Relaxed surfaces of KRbTe2Ta2O12 (C2221)

Miller indices refer to the conventional cell with roughly a = 10.3 Å, b = 10.3 Å, c = 10.3 Å. A slab's termination, or an adsorbate's site, needn't be the most stable one. Unless it was free, the lattice is the bulk crystal's, which may come from another functional.

A (110) slab (4 K, 48 O, 4 Rb, 8 Ta and 8 Te atoms), relaxed in r2SCAN with the first 30 atoms held:
72
Lattice="7.2695 0 0 0 10.2825 0 0 0 30.4288" pbc="T T F"
O 0.395 2.6 12.444
O 3.182 2.571 12.422
O 4.086 5.141 12.423
O 6.883 5.122 12.448
O 1.726 0.611 13.828
Te 0.002 3.856 13.802
Ta 3.636 3.854 13.787
O 5.525 7.108 13.833
Rb 1.839 7.712 13.766
K 5.587 0 13.924
O 5.497 3.175 13.862
O 1.777 4.531 13.879
O 3.162 2.541 15.209
O 0.366 2.571 15.239
O 6.906 5.141 15.242
O 4.112 5.161 15.22
Te 1.803 1.285 15.603
Te 5.466 6.426 15.608
O 0.364 0 15.969
O 3.158 0.02 15.992
O 4.108 7.682 16.002
O 6.904 7.712 15.972
K 1.682 5.141 17.287
O 1.773 8.316 17.349
O 5.492 9.672 17.332
O 1.744 1.967 17.378
Rb 5.43 2.571 17.445
O 5.544 5.752 17.384
Ta 3.634 8.995 17.424
Te 7.268 8.998 17.409
O 1.56 2.279 7.091
O 6.366 5.864 7.068
K 1.627 6.255 7.729
O 3.923 5.078 8.287
Te 5.257 6.308 8.41
Te 1.713 1.195 8.481
O 4.062 7.788 8.547
O 0.219 0.087 8.612
O 3.222 0.16 8.565
O 6.751 7.753 8.757
O 1.706 8.473 9.94
O 1.802 2.146 10.067
Rb 4.95 2.878 10.087
O 5.759 5.719 10.149
Ta 3.601 8.957 10.1
Te 7.143 8.999 10.116
O 5.398 9.754 10.111
O 0.374 0.094 11.346
O 3.103 0.006 11.426
O 4.077 7.652 11.357
O 6.82 7.868 11.598
Ta 1.795 1.302 11.988
Ta 5.489 6.394 11.973
O 4.019 7.694 18.796
O 6.881 7.778 18.771
O 0.479 10.271 18.81
O 3.227 0.02 18.852
O 3.176 2.934 19.013
Ta 1.906 1.354 19.212
Ta 5.427 6.51 19.452
O 0.277 2.525 19.723
O 6.96 5.125 19.734
O 4.187 5.129 20.152
K 5.456 9.997 20.477
Rb 1.758 7.312 20.571
Ta 3.402 3.5 20.797
O 2.441 1.707 21.022
O 5.256 2.544 21.006
Te 7.195 3.808 21.038
O 5.65 7.342 21.018
O 1.778 4.414 21.321
O 4.652 3.072 22.262

A (111) slab (4 K, 48 O, 4 Rb, 8 Ta and 8 Te atoms), relaxed in r2SCAN with the first 30 atoms held:
72
Lattice="7.2695 0 0 -0.0023 12.5927 0 0 0 27.8603" pbc="T T F"
Ta 3.631 2.096 12.046
Te 7.266 2.106 12.034
Te 1.801 5.247 12.043
Ta 3.634 8.394 12.043
Ta 5.447 11.543 12.048
Te -0.001 8.386 12.057
O 4.085 0.26 12.419
O 6.872 0.296 12.418
O 5.49 2.701 12.361
O 3.159 6.5 12.447
O 0.364 6.507 12.489
O 1.775 8.893 12.509
O 0.385 2.358 13.87
O 3.181 2.36 13.902
O 1.742 4.779 13.886
O 4.11 8.633 13.968
O 6.903 8.605 13.974
O 5.523 11.024 13.96
Rb 5.428 5.234 14.29
Rb 1.837 11.556 14.253
Ta 1.818 3.15 15.013
Te 5.464 9.442 15.015
K 1.68 7.424 15.645
K 5.587 0.971 15.866
O 1.726 1.525 16.14
O 3.182 3.937 16.124
O 5.541 7.867 16.076
O 4.106 10.241 16.062
O 6.901 10.282 16.054
O 0.395 3.948 16.159
O 1.772 6.559 7.724
O 3.741 12.534 8.22
O 1.909 9.345 8.401
Rb 4.674 9.816 8.396
Rb 1.704 3.54 8.731
Te 5.135 0.881 8.963
Ta 1.797 7.681 9.117
K 1.63 11.661 9.886
O 4.014 1.937 10.078
O 5.591 12.012 10.128
O 6.918 1.931 10.191
O 3.428 7.948 10.181
O 0.172 8.053 10.204
O 1.739 5.764 10.266
K 5.421 5.375 10.658
O 1.799 1.562 11.7
O 0.371 4.003 11.685
O 3.179 3.988 11.679
O 4.065 10.236 11.666
O 6.89 10.202 11.71
O 5.488 7.788 11.865
O 6.798 6.025 17.23
O 0.313 12.448 17.284
O 1.775 10 17.472
O 5.416 3.551 17.68
Te 1.659 1.085 17.945
Ta 3.552 4.182 17.899
Te 7.192 4.294 17.948
Ta 3.63 10.409 17.854
O 4.134 5.966 17.969
Ta 5.591 7.371 18.033
Te 7.265 10.612 18.038
O 3.005 12.356 18.07
O 5.393 11.129 18.238
O 1.736 4.746 18.4
O 4.118 8.705 18.432
O 6.833 8.768 18.41
O 0.269 2.316 18.502
O 3.01 2.334 18.481
O 6.229 6.389 19.641
O 0.609 11.186 19.633
O 6.417 5.002 19.714

A (112) slab (6 K, 72 O, 6 Rb, 12 Ta and 12 Te atoms), relaxed in r2SCAN with the first 38 atoms held:
108
Lattice="7.2695 0 0 -0.0045 17.8077 0 0 0 28.4329" pbc="T T F"
O 5.495 9.192 12.148
O 5.539 13.74 12.088
O 0.385 3.346 12.37
O 3.181 3.337 12.4
O 3.159 7.726 12.408
O 0.364 7.718 12.45
Te -0.001 9.634 12.67
Ta 3.634 9.646 12.659
O 4.084 11.502 12.923
O 6.88 11.47 12.921
O 4.103 15.983 12.866
O 6.899 16.024 12.873
O 1.742 5.624 13.192
O 1.775 9.961 13.265
Ta 1.818 3.712 13.711
Rb 5.428 5.918 13.724
Ta 5.447 12.613 13.713
K 5.587 1.373 13.789
O 1.726 1.804 14.232
O 1.768 15.248 14.161
O 4.083 13.724 14.5
O 6.87 13.759 14.511
O 4.11 9.23 14.553
O 6.903 9.201 14.55
Ta 3.629 15.579 14.759
Te 7.263 15.594 14.752
O 3.182 4.083 15.021
O 0.359 17.511 14.97
O 3.153 17.504 14.999
O 0.395 4.083 15.057
O 5.523 11.486 15.343
O 5.488 16.046 15.259
K 1.68 7.531 15.731
Te 1.803 0.744 15.808
Te 5.464 9.644 15.81
Rb 1.837 11.89 15.797
O 5.497 3.257 16.345
O 5.541 7.805 16.285
O 3.431 14.853 7.039
Rb 5.937 12.466 7.362
O 5.835 15.357 7.958
O 3.322 9.174 8.242
O 0.45 10.003 8.16
O 0.812 13.995 8.333
O 4.409 17.711 8.267
Ta 3.899 15.838 8.395
O 1.127 11.139 8.543
Te 0.258 15.665 8.76
O 6.18 4.516 8.924
O 7.056 17.506 8.912
O 4.805 4.242 8.999
O 2.05 16.291 9.06
Ta 2.045 9.473 9.427
Ta 5.475 0.721 9.624
K 5.249 7.52 9.753
O 6.789 2.049 10.049
O 1.692 3.567 9.975
O 1.725 7.662 9.993
O 4.034 1.851 10.16
O 4.283 15.14 10.228
Ta 3.618 3.75 10.566
Te 7.158 3.846 10.618
O 7.081 15.268 10.561
O 3.168 5.649 10.838
O 3.174 10.083 10.827
O 0.247 5.722 10.89
O 0.446 9.99 10.88
K 1.183 12.77 11.088
O 5.407 17.449 11.154
O 5.412 4.023 11.408
Rb 1.861 0.054 11.647
Te 1.778 6.693 11.623
Te 5.472 15.541 11.651
O 0.363 1.798 16.612
O 3.146 1.805 16.648
O 0.399 15.205 16.563
O 3.332 15.259 16.624
Ta 3.641 3.753 16.85
Te 0.003 3.706 16.864
O 6.936 10.109 17.019
O 4.083 10.235 17.054
O 6.863 5.543 17.175
O 4.045 5.606 17.222
O 1.778 4.072 17.418
O 1.68 17.442 17.358
K 5.618 13.457 17.499
Rb 5.604 17.608 17.662
Ta 1.981 15.48 17.965
Ta 5.449 6.619 18.153
O 1.862 9.2 18.25
O 2.819 13.424 18.312
O 6.967 3.207 18.742
O 3.972 3.363 18.825
O 6.905 7.875 18.777
Te 0.066 9.744 18.84
Ta 3.714 9.748 18.836
O 0.471 11.798 18.782
O 4.098 7.89 18.976
O 0.665 14.439 19.099
O 2.854 16.213 19.332
Rb 1.836 6.072 19.372
O 5.521 10.236 19.418
K 2.567 0.99 19.451
O 5.53 5.555 19.599
Te 1.722 12.896 19.736
O 2.892 11.024 19.917
O 5.292 1.318 20.009
Te 5.466 3.137 19.973
